Relaxed structures: Pm-3m YPt3(100) on Im-3m W(100)

5 cells of YPt3(100) on 8 of W(100), with [02-1] along [01-1]; the film is strained by −2.3% and −2.3% in the plane and +2.4% along its normal. The learned potential PET-MAD placed the film on the substrate, for up to three pairs of terminations. DFT then relaxed up to 6 Å on each side of the interface, with the rest of the substrate held and the rest of the film rigid, and the same atoms of each slab alone.

The interface (45 Pt, 64 W and 15 Y atoms), relaxed in r2SCAN+rVV10:
124
Lattice="6.3177 6.3177 0 -6.3177 6.3177 0 0 0 38.4" pbc="T T F"
W -1.573 1.579 7.371
W -4.732 4.738 7.371
W -1.573 4.738 7.371
W 1.586 4.738 7.371
W -4.732 7.897 7.371
W -1.573 7.897 7.371
W 1.586 7.897 7.371
W -1.573 11.055 7.371
W -3.156 3.159 8.766
W 0.002 3.159 8.766
W -6.315 6.318 8.766
W -3.156 6.318 8.766
W 0.002 6.318 8.766
W 3.161 6.318 8.766
W -3.156 9.477 8.766
W 0.002 9.477 8.766
W -1.579 1.579 10.416
W 1.58 1.579 10.416
W -4.738 4.738 10.416
W -1.579 4.738 10.416
W 1.58 4.738 10.416
W 4.739 4.738 10.416
W -1.579 7.897 10.416
W 1.58 7.897 10.416
W 0 0 11.96
W -3.159 3.159 11.96
W 0 3.159 11.96
W 3.159 3.159 11.96
W -3.159 6.318 11.96
W 0 6.318 11.96
W 3.159 6.318 11.96
W 0 9.476 11.96
W -1.568 1.572 13.558
W 1.587 1.591 13.558
W -4.729 4.729 13.557
W -1.587 4.727 13.558
W 1.568 4.746 13.558
W 4.747 4.748 13.557
W -1.59 7.906 13.558
W 1.57 7.887 13.557
W -0.001 3.159 15.101
W 3.156 3.209 15.129
W -6.269 6.32 15.129
W -3.159 6.317 15.124
W -0.051 6.316 15.128
W 3.158 6.318 15.124
W 3.161 9.427 15.128
W -0.001 9.476 15.105
W -4.669 4.67 16.697
W -1.635 4.696 16.702
W 1.536 4.793 16.701
W 4.805 4.809 16.698
W 1.51 7.827 16.698
W 4.779 7.842 16.702
W -4.684 7.939 16.702
W -1.651 7.965 16.7
W 0.001 3.159 18.158
W -0.001 9.478 18.243
W 3.234 3.546 18.283
W -5.931 6.241 18.283
W -0.382 6.394 18.28
W 3.08 9.094 18.281
W -3.163 6.317 18.362
W 3.156 6.317 18.362
Pt -1.161 1.469 19.78
Pt 1.689 2.004 19.787
Pt -1.69 4.318 19.782
Pt 1.151 4.848 19.791
Pt 1.132 7.751 19.957
Pt -1.728 8.339 19.953
Pt 1.724 10.605 19.96
Pt -1.133 11.203 19.956
Pt -3.164 6.316 20.855
Pt 3.157 6.315 20.854
Pt -0.005 3.158 21.983
Y -0.004 9.475 22.266
Y 2.533 4.161 22.378
Y -1.007 5.695 22.375
Y -5.319 6.939 22.376
Y 3.776 8.472 22.373
Pt -3.834 4.521 22.606
Pt 4.951 5.645 22.605
Pt 1.36 6.987 22.604
Pt -2.491 8.112 22.603
Pt -0.672 1.308 24.534
Pt 1.846 2.489 24.535
Pt -1.854 3.825 24.534
Pt 0.664 5.008 24.535
Pt -3.162 6.317 24.567
Pt 3.155 6.316 24.567
Pt -0.586 7.574 24.551
Pt 1.897 8.892 24.551
Pt -1.904 10.057 24.551
Pt 0.578 11.376 24.552
Pt -0.004 3.159 26.628
Pt -3.794 4.422 26.628
Pt 5.051 5.686 26.628
Pt 1.26 6.949 26.628
Pt -2.531 8.213 26.628
Y 2.523 4.42 26.657
Y -1.268 5.684 26.657
Y -5.058 6.947 26.657
Y 3.786 8.211 26.657
Y -0.004 9.474 26.657
Pt -0.637 1.263 28.761
Pt 1.89 2.525 28.76
Pt -1.9 3.788 28.76
Pt 0.626 5.054 28.761
Pt -3.164 6.317 28.761
Pt 3.154 6.316 28.76
Pt -0.637 7.579 28.76
Pt 1.89 8.844 28.761
Pt -1.901 10.108 28.761
Pt 0.627 11.37 28.76
Pt -0.008 3.156 30.707
Pt -3.798 4.42 30.707
Pt 5.046 5.683 30.707
Pt 1.256 6.947 30.707
Pt -2.535 8.21 30.707
Y 2.517 4.42 31.054
Y -1.274 5.683 31.054
Y -5.064 6.947 31.054
Y 3.781 8.211 31.054
Y -0.01 9.474 31.054

The strained slab of Pm-3m YPt3(100) alone (45 Pt and 15 Y atoms), relaxed in r2SCAN+rVV10:
60
Lattice="6.3177 6.3177 0 -6.3177 6.3177 0 0 0 24" pbc="T T F"
Pt 0.869 7.758 6.551
Pt -1.719 8.593 6.551
Pt 1.706 10.347 6.551
Pt -0.884 11.182 6.551
Pt -0.737 1.288 6.748
Pt 1.857 2.423 6.747
Pt -1.871 3.884 6.747
Pt 0.724 5.017 6.747
Pt -3.167 6.312 6.793
Pt 3.152 6.312 6.793
Y 2.592 4.323 8.695
Y -1.175 5.753 8.694
Y -5.156 6.873 8.697
Y 3.711 8.304 8.694
Y -0.007 9.472 8.719
Pt -0.007 3.154 8.787
Pt -3.749 4.488 8.953
Pt 4.978 5.731 8.952
Pt 1.326 6.896 8.953
Pt -2.583 8.139 8.953
Pt -0.657 1.288 10.909
Pt 1.86 2.504 10.909
Pt -1.874 3.804 10.909
Pt 0.643 5.021 10.909
Pt -3.165 6.313 10.942
Pt 3.152 6.313 10.942
Pt -0.623 7.57 10.927
Pt 1.895 8.856 10.927
Pt -1.909 10.088 10.927
Pt 0.609 11.374 10.927
Pt -0.006 3.156 12.994
Pt -3.797 4.419 12.994
Y 2.52 4.417 13.023
Y -1.271 5.681 13.023
Pt 5.048 5.683 12.994
Y -5.061 6.944 13.023
Pt 1.257 6.946 12.994
Pt -2.533 8.21 12.994
Y 3.784 8.208 13.023
Y -0.007 9.471 13.023
Pt -0.64 1.26 15.127
Pt 1.888 2.522 15.126
Pt -1.903 3.785 15.126
Pt 0.623 5.051 15.127
Pt -3.167 6.314 15.127
Pt 3.151 6.313 15.126
Pt -0.639 7.576 15.126
Pt 1.887 8.841 15.127
Pt -1.904 10.105 15.127
Pt 0.624 11.367 15.126
Pt -0.011 3.153 17.073
Pt -3.801 4.417 17.073
Pt 5.044 5.68 17.073
Pt 1.253 6.944 17.073
Pt -2.538 8.207 17.073
Y 2.514 4.417 17.42
Y -1.276 5.68 17.42
Y -5.067 6.944 17.42
Y 3.778 8.208 17.42
Y -0.013 9.471 17.42
